Relaxed structures from a DFT study of Sc at the Σ9 (114)[1-10] symmetric tilt grain boundary in bcc Mo

They can include metastable forms and reference structures, such as a clean host or a free molecule. Learned potentials proposed many of the starting structures, and made any amorphous part.

A periodic cell (143 Mo and 1 Sc atoms), relaxed in r2SCAN with the first 20 atoms held:
144
Lattice="8.9117 0 0 0 9.4523 0 0 0 27.2938" pbc="T T T"
Mo 1.114 3.699 0.082
Mo 5.57 3.699 0.082
Mo 3.342 8.425 0.082
Mo 7.798 8.425 0.082
Mo 1.114 1.07 0.304
Mo 5.57 1.07 0.304
Mo 3.342 5.796 0.304
Mo 7.798 5.796 0.304
Mo 3.342 3.192 1.466
Mo 7.798 3.192 1.466
Mo 1.114 7.918 1.466
Mo 5.57 7.918 1.466
Mo 3.342 0.528 25.355
Mo 7.798 0.528 25.355
Mo 1.114 5.255 25.355
Mo 5.57 5.255 25.355
Mo 3.342 3.078 26.033
Mo 7.798 3.078 26.033
Mo 1.114 7.804 26.033
Mo 5.57 7.804 26.033
Mo 3.341 0.626 2.09
Mo 7.799 0.627 2.089
Mo 1.114 5.353 2.095
Mo 5.57 5.353 2.092
Mo 1.115 2.666 2.858
Mo 5.571 2.663 2.86
Mo 3.344 7.393 2.861
Mo 7.799 7.392 2.862
Mo 1.115 0.064 3.565
Mo 5.571 0.066 3.558
Mo 3.344 4.792 3.552
Mo 7.798 4.792 3.552
Mo 3.341 2.136 4.349
Mo 7.799 2.136 4.349
Mo 1.115 6.862 4.343
Mo 5.57 6.864 4.349
Mo 1.115 4.26 5.053
Mo 5.571 4.261 5.056
Mo 3.341 8.989 5.055
Mo 7.8 8.99 5.054
Mo 1.114 1.639 5.803
Mo 5.57 1.634 5.818
Mo 3.338 6.366 5.812
Mo 7.802 6.365 5.812
Mo 3.337 3.747 6.517
Mo 7.803 3.748 6.517
Mo 1.114 8.479 6.545
Mo 5.57 8.47 6.529
Mo 3.348 1.101 7.317
Mo 7.791 1.1 7.317
Mo 1.114 5.838 7.301
Mo 5.57 5.826 7.316
Mo 1.113 3.203 8.042
Mo 5.569 3.212 8.035
Mo 3.348 7.937 8.03
Mo 7.792 7.937 8.03
Mo 1.113 0.57 8.753
Mo 5.569 0.578 8.787
Mo 3.348 5.32 8.769
Mo 7.791 5.32 8.77
Mo 3.376 2.72 9.481
Mo 7.763 2.72 9.482
Mo 1.114 7.419 9.506
Mo 5.57 7.436 9.502
Mo 1.114 4.849 10.237
Mo 3.33 0.053 10.293
Mo 7.809 0.054 10.294
Mo 5.569 4.793 10.273
Mo 5.571 2.171 11.004
Mo 3.354 6.905 11.008
Mo 7.788 6.905 11.007
Sc 1.115 2.218 11.093
Mo 3.366 4.202 11.689
Mo 7.775 4.201 11.69
Mo 1.115 8.888 11.733
Mo 5.571 8.909 11.713
Mo 3.421 1.637 12.428
Mo 7.722 1.637 12.429
Mo 1.115 6.353 12.385
Mo 5.572 6.359 12.386
Mo 1.116 0.99 13.746
Mo 5.571 0.997 13.74
Mo 3.348 5.726 13.728
Mo 7.796 5.726 13.728
Mo 3.352 8.349 13.919
Mo 7.781 8.349 13.923
Mo 1.112 3.647 14.042
Mo 5.567 3.649 13.997
Mo 3.332 1.518 15.138
Mo 7.805 1.517 15.139
Mo 1.114 6.246 15.112
Mo 5.569 6.246 15.12
Mo 3.341 4.084 15.749
Mo 7.796 4.084 15.749
Mo 1.113 8.81 15.741
Mo 5.569 8.803 15.753
Mo 1.112 2.045 16.53
Mo 5.568 2.041 16.513
Mo 3.34 6.77 16.515
Mo 7.797 6.77 16.515
Mo 5.568 4.647 17.216
Mo 1.112 4.651 17.221
Mo 3.339 9.37 17.214
Mo 7.798 9.37 17.214
Mo 3.341 2.579 18.012
Mo 7.798 2.58 18.012
Mo 1.113 7.303 18.005
Mo 5.569 7.303 18.007
Mo 1.113 0.455 18.706
Mo 5.569 0.454 18.708
Mo 3.342 5.182 18.706
Mo 7.796 5.182 18.706
Mo 1.114 3.085 19.473
Mo 5.57 3.083 19.47
Mo 3.342 7.809 19.468
Mo 7.797 7.809 19.468
Mo 3.342 0.973 20.183
Mo 7.798 0.973 20.183
Mo 1.114 5.702 20.186
Mo 5.57 5.701 20.184
Mo 3.342 3.621 20.978
Mo 7.798 3.621 20.978
Mo 1.114 8.347 20.976
Mo 5.57 8.347 20.976
Mo 1.114 1.508 21.683
Mo 5.57 1.508 21.683
Mo 3.342 6.235 21.681
Mo 7.798 6.235 21.681
Mo 1.115 4.134 22.436
Mo 5.57 4.134 22.434
Mo 3.343 8.86 22.435
Mo 7.798 8.86 22.435
Mo 3.342 2.015 23.151
Mo 7.798 2.015 23.152
Mo 1.114 6.742 23.152
Mo 5.57 6.741 23.152
Mo 3.342 4.676 23.941
Mo 7.798 4.677 23.94
Mo 1.115 9.402 23.939
Mo 5.571 9.402 23.939
Mo 1.115 2.553 24.651
Mo 5.571 2.554 24.651
Mo 3.343 7.28 24.651
Mo 7.798 7.28 24.651

A periodic cell (143 Mo and 1 Sc atoms), relaxed in r2SCAN with the first 20 atoms held:
144
Lattice="8.9117 0 0 0 9.4523 0 0 0 27.2938" pbc="T T T"
Mo 1.114 3.699 0.082
Mo 5.57 3.699 0.082
Mo 3.342 8.425 0.082
Mo 7.798 8.425 0.082
Mo 1.114 1.07 0.304
Mo 5.57 1.07 0.304
Mo 3.342 5.796 0.304
Mo 7.798 5.796 0.304
Mo 3.342 3.192 1.466
Mo 7.798 3.192 1.466
Mo 1.114 7.918 1.466
Mo 5.57 7.918 1.466
Mo 3.342 0.528 25.355
Mo 7.798 0.528 25.355
Mo 1.114 5.255 25.355
Mo 5.57 5.255 25.355
Mo 3.342 3.078 26.033
Mo 7.798 3.078 26.033
Mo 1.114 7.804 26.033
Mo 5.57 7.804 26.033
Mo 3.342 0.627 2.086
Mo 7.798 0.627 2.086
Mo 1.114 5.353 2.091
Mo 5.57 5.353 2.089
Mo 1.115 2.664 2.857
Mo 5.571 2.666 2.86
Mo 3.343 7.391 2.86
Mo 7.799 7.391 2.86
Mo 1.115 0.066 3.555
Mo 5.571 0.067 3.554
Mo 3.343 4.792 3.555
Mo 7.799 4.792 3.555
Mo 3.342 2.138 4.347
Mo 7.798 2.138 4.347
Mo 1.114 6.861 4.344
Mo 5.57 6.861 4.348
Mo 3.342 8.987 5.046
Mo 7.798 8.987 5.046
Mo 1.115 4.264 5.052
Mo 5.57 4.262 5.05
Mo 1.114 1.637 5.802
Mo 5.57 1.633 5.808
Mo 3.345 6.36 5.812
Mo 7.796 6.36 5.812
Mo 3.344 3.743 6.523
Mo 7.796 3.743 6.522
Mo 1.114 8.468 6.524
Mo 5.57 8.471 6.521
Mo 3.341 1.104 7.311
Mo 7.798 1.104 7.311
Mo 1.113 5.817 7.311
Mo 5.569 5.825 7.317
Mo 1.113 3.216 8.025
Mo 5.569 3.215 8.028
Mo 3.342 7.94 8.021
Mo 7.795 7.941 8.021
Mo 1.113 0.6 8.745
Mo 5.568 0.593 8.774
Mo 3.337 5.317 8.78
Mo 7.801 5.317 8.781
Mo 3.332 2.719 9.489
Mo 7.806 2.719 9.488
Mo 1.113 7.441 9.493
Mo 5.569 7.431 9.487
Mo 3.354 0.055 10.261
Mo 7.784 0.055 10.261
Mo 1.113 4.785 10.297
Mo 5.569 4.777 10.285
Mo 1.114 2.174 10.993
Mo 5.57 2.181 10.999
Mo 3.351 6.897 11.005
Mo 7.788 6.897 11.006
Mo 1.113 8.905 11.575
Mo 3.34 4.204 11.717
Mo 7.8 4.205 11.716
Mo 5.57 8.922 11.685
Mo 3.385 1.643 12.359
Mo 7.755 1.643 12.359
Mo 1.115 6.407 12.391
Mo 5.571 6.382 12.378
Sc 1.114 0.914 13.718
Mo 5.571 1.012 13.719
Mo 3.355 5.76 13.728
Mo 7.786 5.759 13.728
Mo 5.565 3.655 13.939
Mo 1.112 3.747 13.987
Mo 7.756 8.374 14.049
Mo 3.379 8.375 14.05
Mo 3.373 1.514 15.126
Mo 7.763 1.515 15.126
Mo 1.112 6.231 15.115
Mo 5.568 6.251 15.125
Mo 3.342 4.086 15.731
Mo 7.793 4.087 15.732
Mo 1.112 8.787 15.833
Mo 5.569 8.805 15.761
Mo 1.112 2.043 16.502
Mo 5.568 2.047 16.507
Mo 3.35 6.759 16.523
Mo 7.786 6.758 16.523
Mo 5.568 4.64 17.212
Mo 1.112 4.652 17.216
Mo 3.35 9.38 17.232
Mo 7.786 9.38 17.231
Mo 3.333 2.585 18.014
Mo 7.805 2.585 18.014
Mo 1.113 7.307 18.001
Mo 5.569 7.301 18.017
Mo 1.113 0.464 18.73
Mo 5.569 0.46 18.708
Mo 3.335 5.183 18.706
Mo 7.802 5.183 18.706
Mo 1.113 3.082 19.467
Mo 5.569 3.084 19.463
Mo 3.341 7.812 19.475
Mo 7.797 7.813 19.475
Mo 3.341 0.979 20.19
Mo 7.798 0.978 20.191
Mo 1.113 5.697 20.194
Mo 5.569 5.701 20.186
Mo 3.344 3.621 20.98
Mo 7.796 3.622 20.981
Mo 1.114 8.344 20.973
Mo 5.57 8.35 20.979
Mo 1.114 1.512 21.689
Mo 5.569 1.508 21.686
Mo 3.343 6.236 21.683
Mo 7.795 6.236 21.683
Mo 1.114 4.136 22.432
Mo 5.57 4.135 22.434
Mo 3.342 8.861 22.437
Mo 7.798 8.861 22.437
Mo 3.341 2.017 23.153
Mo 7.798 2.017 23.153
Mo 1.114 6.741 23.157
Mo 5.57 6.741 23.153
Mo 3.342 4.676 23.942
Mo 7.799 4.677 23.942
Mo 1.114 9.403 23.938
Mo 5.571 9.404 23.94
Mo 1.115 2.554 24.653
Mo 5.571 2.555 24.652
Mo 3.343 7.28 24.651
Mo 7.799 7.28 24.651

A slab (143 Mo and 1 Sc atoms), relaxed in r2SCAN with the first 20 atoms held:
144
Lattice="8.9117 0 0 0 9.4523 0 0 0 38.85" pbc="T T F"
Mo 3.34 0.533 18.124
Mo 7.796 0.533 18.124
Mo 1.112 5.259 18.124
Mo 5.568 5.259 18.124
Mo 3.34 3.082 18.81
Mo 7.796 3.082 18.81
Mo 1.112 7.808 18.81
Mo 5.568 7.808 18.81
Mo 1.112 3.729 20.151
Mo 5.568 3.729 20.151
Mo 3.34 8.455 20.151
Mo 7.796 8.455 20.151
Mo 1.112 1.107 20.379
Mo 5.568 1.107 20.379
Mo 3.34 5.833 20.379
Mo 7.796 5.833 20.379
Mo 3.34 3.213 21.536
Mo 7.796 3.213 21.536
Mo 1.112 7.939 21.536
Mo 5.568 7.939 21.536
Mo 1.113 0.595 6.513
Mo 5.567 0.986 6.509
Mo 3.377 5.841 6.508
Mo 7.758 5.842 6.509
Sc 1.111 3.559 6.713
Mo 5.567 3.457 7.128
Mo 3.362 8.296 7.123
Mo 7.772 8.298 7.124
Mo 3.281 1.469 7.767
Mo 7.851 1.468 7.767
Mo 5.566 6.246 7.766
Mo 1.111 6.268 7.755
Mo 3.372 4.164 8.468
Mo 7.761 4.164 8.467
Mo 1.111 8.816 8.549
Mo 5.566 8.869 8.482
Mo 1.111 2.076 9.245
Mo 5.567 2.07 9.259
Mo 3.339 6.787 9.31
Mo 7.795 6.787 9.31
Mo 1.11 4.65 9.939
Mo 5.567 4.673 9.986
Mo 3.35 9.409 10.013
Mo 7.782 9.409 10.013
Mo 3.339 2.576 10.746
Mo 7.795 2.576 10.746
Mo 1.112 7.28 10.781
Mo 5.567 7.29 10.758
Mo 1.111 0.468 11.467
Mo 5.567 0.459 11.485
Mo 3.333 5.177 11.479
Mo 7.801 5.179 11.479
Mo 1.111 3.09 12.243
Mo 5.567 3.09 12.232
Mo 3.336 7.818 12.259
Mo 7.799 7.818 12.258
Mo 1.111 5.71 12.942
Mo 5.567 5.713 12.949
Mo 3.339 0.994 12.96
Mo 7.795 0.994 12.961
Mo 3.337 3.629 13.724
Mo 7.798 3.628 13.724
Mo 1.112 8.352 13.737
Mo 5.567 8.355 13.729
Mo 1.111 1.517 14.44
Mo 5.567 1.517 14.45
Mo 3.341 6.242 14.453
Mo 7.795 6.242 14.454
Mo 1.113 4.139 15.205
Mo 5.568 4.136 15.203
Mo 3.341 8.868 15.208
Mo 7.795 8.868 15.208
Mo 3.339 2.018 15.926
Mo 7.797 2.018 15.927
Mo 1.112 6.743 15.919
Mo 5.569 6.743 15.923
Mo 3.341 4.676 16.704
Mo 7.796 4.676 16.704
Mo 1.113 9.402 16.709
Mo 5.569 9.402 16.703
Mo 1.113 2.557 17.42
Mo 5.569 2.557 17.425
Mo 3.341 7.282 17.427
Mo 7.797 7.282 17.427
Mo 3.34 0.647 22.167
Mo 7.796 0.647 22.167
Mo 1.112 5.374 22.167
Mo 5.568 5.374 22.167
Mo 1.113 2.684 22.931
Mo 5.569 2.684 22.931
Mo 3.341 7.41 22.932
Mo 7.797 7.41 22.932
Mo 1.113 0.084 23.63
Mo 5.569 0.084 23.63
Mo 3.341 4.81 23.63
Mo 7.797 4.81 23.63
Mo 3.34 2.155 24.423
Mo 7.796 2.155 24.423
Mo 1.112 6.881 24.423
Mo 5.568 6.881 24.423
Mo 1.112 4.278 25.135
Mo 5.568 4.278 25.135
Mo 3.34 9.005 25.135
Mo 7.796 9.005 25.135
Mo 1.112 1.647 25.885
Mo 5.567 1.647 25.885
Mo 3.34 6.373 25.885
Mo 7.796 6.373 25.885
Mo 3.34 3.757 26.596
Mo 7.796 3.757 26.596
Mo 1.112 8.483 26.596
Mo 5.568 8.483 26.596
Mo 3.34 1.114 27.388
Mo 7.795 1.114 27.388
Mo 1.112 5.84 27.388
Mo 5.567 5.841 27.388
Mo 1.111 3.23 28.105
Mo 5.567 3.23 28.105
Mo 3.339 7.957 28.105
Mo 7.795 7.957 28.105
Mo 1.111 0.618 28.847
Mo 5.566 0.618 28.847
Mo 3.338 5.344 28.848
Mo 7.794 5.344 28.848
Mo 3.34 2.736 29.562
Mo 7.796 2.736 29.562
Mo 1.112 7.463 29.562
Mo 5.568 7.463 29.562
Mo 3.34 0.07 30.402
Mo 7.796 0.07 30.402
Mo 1.112 4.797 30.402
Mo 5.568 4.797 30.402
Mo 1.111 2.156 31.094
Mo 5.567 2.156 31.094
Mo 3.339 6.882 31.094
Mo 7.795 6.882 31.094
Mo 3.338 4.173 31.713
Mo 7.794 4.173 31.713
Mo 1.111 8.9 31.713
Mo 5.566 8.899 31.713
Mo 3.34 1.715 32.356
Mo 7.795 1.715 32.356
Mo 1.112 6.441 32.356
Mo 5.567 6.441 32.356

A slab (144 Mo and 1 Sc atoms), relaxed in r2SCAN with the first 20 atoms held:
145
Lattice="8.9117 0 0 0 9.4523 0 0 0 38.85" pbc="T T F"
Mo 3.34 0.533 18.124
Mo 7.796 0.533 18.124
Mo 1.112 5.259 18.124
Mo 5.568 5.259 18.124
Mo 3.34 3.082 18.81
Mo 7.796 3.082 18.81
Mo 1.112 7.808 18.81
Mo 5.568 7.808 18.81
Mo 1.112 3.729 20.151
Mo 5.568 3.729 20.151
Mo 3.34 8.455 20.151
Mo 7.796 8.455 20.151
Mo 1.112 1.107 20.379
Mo 5.568 1.107 20.379
Mo 3.34 5.833 20.379
Mo 7.796 5.833 20.379
Mo 3.34 3.213 21.536
Mo 7.796 3.213 21.536
Mo 1.112 7.939 21.536
Mo 5.568 7.939 21.536
Sc 3.341 3.02 5.417
Mo 1.087 1.114 6.492
Mo 5.593 1.115 6.491
Mo 3.339 5.721 6.494
Mo 7.794 5.687 6.49
Mo 1.097 3.559 7.071
Mo 5.582 3.559 7.07
Mo 3.337 8.241 7.158
Mo 7.794 8.235 7.15
Mo 3.34 1.477 7.766
Mo 7.794 1.496 7.76
Mo 1.097 6.209 7.769
Mo 5.579 6.209 7.769
Mo 3.339 4.135 8.446
Mo 7.795 4.138 8.481
Mo 1.1 8.837 8.461
Mo 5.579 8.836 8.462
Mo 1.108 2.065 9.296
Mo 5.571 2.064 9.296
Mo 3.339 6.8 9.27
Mo 7.795 6.786 9.275
Mo 1.109 4.673 10.004
Mo 5.568 4.673 10.004
Mo 3.339 9.407 10.011
Mo 7.794 9.396 10.005
Mo 3.339 2.566 10.75
Mo 7.795 2.561 10.748
Mo 1.112 7.296 10.74
Mo 5.567 7.297 10.739
Mo 1.112 0.451 11.469
Mo 5.567 0.452 11.469
Mo 3.34 5.178 11.474
Mo 7.795 5.18 11.481
Mo 1.113 3.085 12.249
Mo 5.565 3.085 12.25
Mo 3.34 7.813 12.242
Mo 7.795 7.812 12.243
Mo 3.339 0.99 12.96
Mo 7.795 0.988 12.96
Mo 1.112 5.71 12.963
Mo 5.566 5.71 12.963
Mo 3.34 3.624 13.727
Mo 7.796 3.624 13.728
Mo 1.112 8.351 13.724
Mo 5.567 8.351 13.724
Mo 1.113 1.513 14.445
Mo 5.567 1.513 14.445
Mo 3.34 6.24 14.448
Mo 7.796 6.241 14.451
Mo 1.112 4.141 15.204
Mo 5.569 4.141 15.204
Mo 3.341 8.863 15.206
Mo 7.797 8.864 15.204
Mo 3.341 2.018 15.926
Mo 7.796 2.018 15.926
Mo 1.112 6.745 15.927
Mo 5.57 6.745 15.927
Mo 3.341 4.676 16.701
Mo 7.797 4.676 16.703
Mo 1.113 9.401 16.704
Mo 5.569 9.401 16.704
Mo 1.114 2.555 17.424
Mo 5.569 2.556 17.424
Mo 3.341 7.282 17.425
Mo 7.797 7.281 17.426
Mo 3.341 0.647 22.167
Mo 7.797 0.647 22.167
Mo 1.113 5.373 22.167
Mo 5.569 5.373 22.167
Mo 1.114 2.684 22.931
Mo 5.57 2.684 22.931
Mo 3.342 7.41 22.932
Mo 7.798 7.41 22.932
Mo 1.114 0.084 23.63
Mo 5.57 0.084 23.63
Mo 3.342 4.81 23.63
Mo 7.798 4.81 23.63
Mo 3.341 2.155 24.423
Mo 7.797 2.155 24.423
Mo 1.113 6.881 24.423
Mo 5.569 6.881 24.423
Mo 1.113 4.278 25.135
Mo 5.569 4.278 25.135
Mo 3.341 9.004 25.135
Mo 7.797 9.004 25.135
Mo 1.113 1.647 25.885
Mo 5.569 1.647 25.885
Mo 3.341 6.373 25.885
Mo 7.797 6.373 25.885
Mo 3.342 3.756 26.596
Mo 7.798 3.756 26.596
Mo 1.114 8.482 26.596
Mo 5.57 8.482 26.596
Mo 3.342 1.114 27.388
Mo 7.798 1.114 27.388
Mo 1.114 5.84 27.388
Mo 5.57 5.84 27.388
Mo 1.114 3.23 28.104
Mo 5.569 3.23 28.104
Mo 3.341 7.956 28.104
Mo 7.797 7.956 28.104
Mo 1.113 0.617 28.847
Mo 5.569 0.617 28.847
Mo 3.341 5.343 28.847
Mo 7.797 5.343 28.847
Mo 3.342 2.736 29.561
Mo 7.798 2.736 29.561
Mo 1.114 7.462 29.561
Mo 5.57 7.462 29.561
Mo 3.342 0.07 30.401
Mo 7.798 0.07 30.401
Mo 1.115 4.796 30.401
Mo 5.57 4.796 30.401
Mo 1.115 2.155 31.093
Mo 5.57 2.155 31.093
Mo 3.342 6.881 31.093
Mo 7.798 6.881 31.093
Mo 3.341 4.173 31.712
Mo 7.797 4.173 31.713
Mo 1.114 8.899 31.713
Mo 5.569 8.899 31.712
Mo 3.343 1.714 32.356
Mo 7.799 1.714 32.356
Mo 1.115 6.441 32.356
Mo 5.571 6.441 32.356

A slab (143 Mo and 1 Sc atoms), relaxed in r2SCAN with the first 20 atoms held:
144
Lattice="8.9117 0 0 0 9.4523 0 0 0 38.85" pbc="T T F"
Mo 3.34 0.533 18.124
Mo 7.796 0.533 18.124
Mo 1.112 5.259 18.124
Mo 5.568 5.259 18.124
Mo 3.34 3.082 18.81
Mo 7.796 3.082 18.81
Mo 1.112 7.808 18.81
Mo 5.568 7.808 18.81
Mo 1.112 3.729 20.151
Mo 5.568 3.729 20.151
Mo 3.34 8.455 20.151
Mo 7.796 8.455 20.151
Mo 1.112 1.107 20.379
Mo 5.568 1.107 20.379
Mo 3.34 5.833 20.379
Mo 7.796 5.833 20.379
Mo 3.34 3.213 21.536
Mo 7.796 3.213 21.536
Mo 1.112 7.939 21.536
Mo 5.568 7.939 21.536
Mo 1.112 1.049 6.497
Mo 5.568 1.049 6.497
Mo 3.34 5.775 6.497
Mo 7.795 5.775 6.497
Mo 1.11 3.508 7.136
Mo 5.566 3.508 7.136
Mo 3.338 8.234 7.136
Mo 7.794 8.234 7.136
Mo 3.338 1.495 7.759
Mo 7.794 1.495 7.759
Mo 1.11 6.221 7.759
Mo 5.566 6.221 7.759
Mo 3.339 4.135 8.454
Mo 7.795 4.135 8.454
Mo 1.111 8.862 8.454
Mo 5.567 8.862 8.454
Mo 1.111 2.074 9.287
Mo 5.567 2.074 9.287
Mo 3.339 6.801 9.287
Mo 7.795 6.801 9.287
Mo 1.11 4.682 10.005
Mo 5.566 4.682 10.005
Mo 3.338 9.408 10.005
Mo 7.794 9.408 10.005
Mo 3.339 2.569 10.749
Mo 7.795 2.569 10.749
Mo 1.111 7.295 10.749
Mo 5.567 7.295 10.749
Mo 1.111 0.455 11.473
Mo 5.567 0.455 11.473
Mo 3.339 5.181 11.473
Mo 7.795 5.181 11.473
Mo 1.111 3.088 12.247
Mo 5.567 3.088 12.248
Mo 3.339 7.814 12.248
Mo 7.795 7.814 12.248
Mo 3.339 0.99 12.961
Mo 7.795 0.99 12.961
Mo 1.111 5.716 12.961
Mo 5.567 5.716 12.961
Mo 3.339 3.627 13.724
Mo 7.795 3.628 13.724
Mo 1.111 8.354 13.724
Mo 5.567 8.354 13.724
Mo 1.112 1.516 14.447
Mo 5.567 1.516 14.447
Mo 3.34 6.242 14.447
Mo 7.795 6.242 14.447
Mo 1.112 4.141 15.204
Mo 5.568 4.141 15.204
Mo 3.34 8.867 15.204
Mo 7.796 8.867 15.204
Mo 3.341 2.019 15.926
Mo 7.796 2.019 15.926
Mo 1.113 6.745 15.926
Mo 5.569 6.745 15.926
Mo 3.341 4.676 16.703
Mo 7.797 4.676 16.703
Mo 1.113 9.402 16.703
Mo 5.569 9.402 16.703
Mo 1.113 2.556 17.425
Mo 5.569 2.556 17.425
Mo 3.341 7.282 17.423
Mo 7.797 7.282 17.424
Mo 3.34 0.648 22.171
Mo 7.796 0.648 22.167
Mo 1.112 5.375 22.16
Mo 5.568 5.375 22.161
Mo 1.113 2.686 22.934
Mo 5.569 2.686 22.933
Mo 3.341 7.41 22.925
Mo 7.797 7.409 22.931
Mo 1.113 0.084 23.629
Mo 5.567 0.084 23.629
Mo 3.341 4.807 23.639
Mo 7.797 4.808 23.636
Mo 3.34 2.155 24.423
Mo 7.795 2.153 24.422
Mo 1.111 6.88 24.421
Mo 5.568 6.88 24.421
Mo 1.111 4.278 25.126
Mo 5.568 4.278 25.127
Mo 3.339 9.003 25.14
Mo 7.796 9.005 25.132
Mo 1.112 1.649 25.886
Mo 5.567 1.649 25.885
Mo 3.34 6.372 25.874
Mo 7.795 6.373 25.885
Mo 3.34 3.749 26.618
Mo 7.796 3.753 26.608
Mo 1.115 8.486 26.597
Mo 5.564 8.487 26.596
Mo 3.339 1.124 27.393
Mo 7.795 1.117 27.389
Mo 1.115 5.841 27.386
Mo 5.563 5.841 27.386
Mo 1.12 3.234 28.095
Mo 5.558 3.234 28.096
Mo 3.338 7.964 28.112
Mo 7.795 7.952 28.098
Mo 1.106 0.622 28.84
Mo 5.57 0.622 28.84
Mo 3.339 5.353 28.834
Mo 7.794 5.333 28.856
Mo 7.795 2.724 29.574
Mo 1.103 7.45 29.553
Mo 5.575 7.45 29.553
Mo 3.339 2.717 29.65
Mo 3.339 0.037 30.365
Mo 7.795 0.054 30.395
Mo 1.109 4.804 30.393
Mo 5.57 4.803 30.393
Mo 1.061 2.163 31.065
Mo 5.617 2.163 31.065
Mo 3.339 6.864 31.092
Mo 7.795 6.879 31.091
Mo 7.794 4.19 31.733
Mo 3.339 4.275 31.674
Mo 1.122 8.909 31.686
Mo 5.557 8.908 31.686
Mo 7.795 1.73 32.362
Mo 1.109 6.443 32.357
Mo 5.571 6.445 32.357
Sc 3.339 1.571 32.711
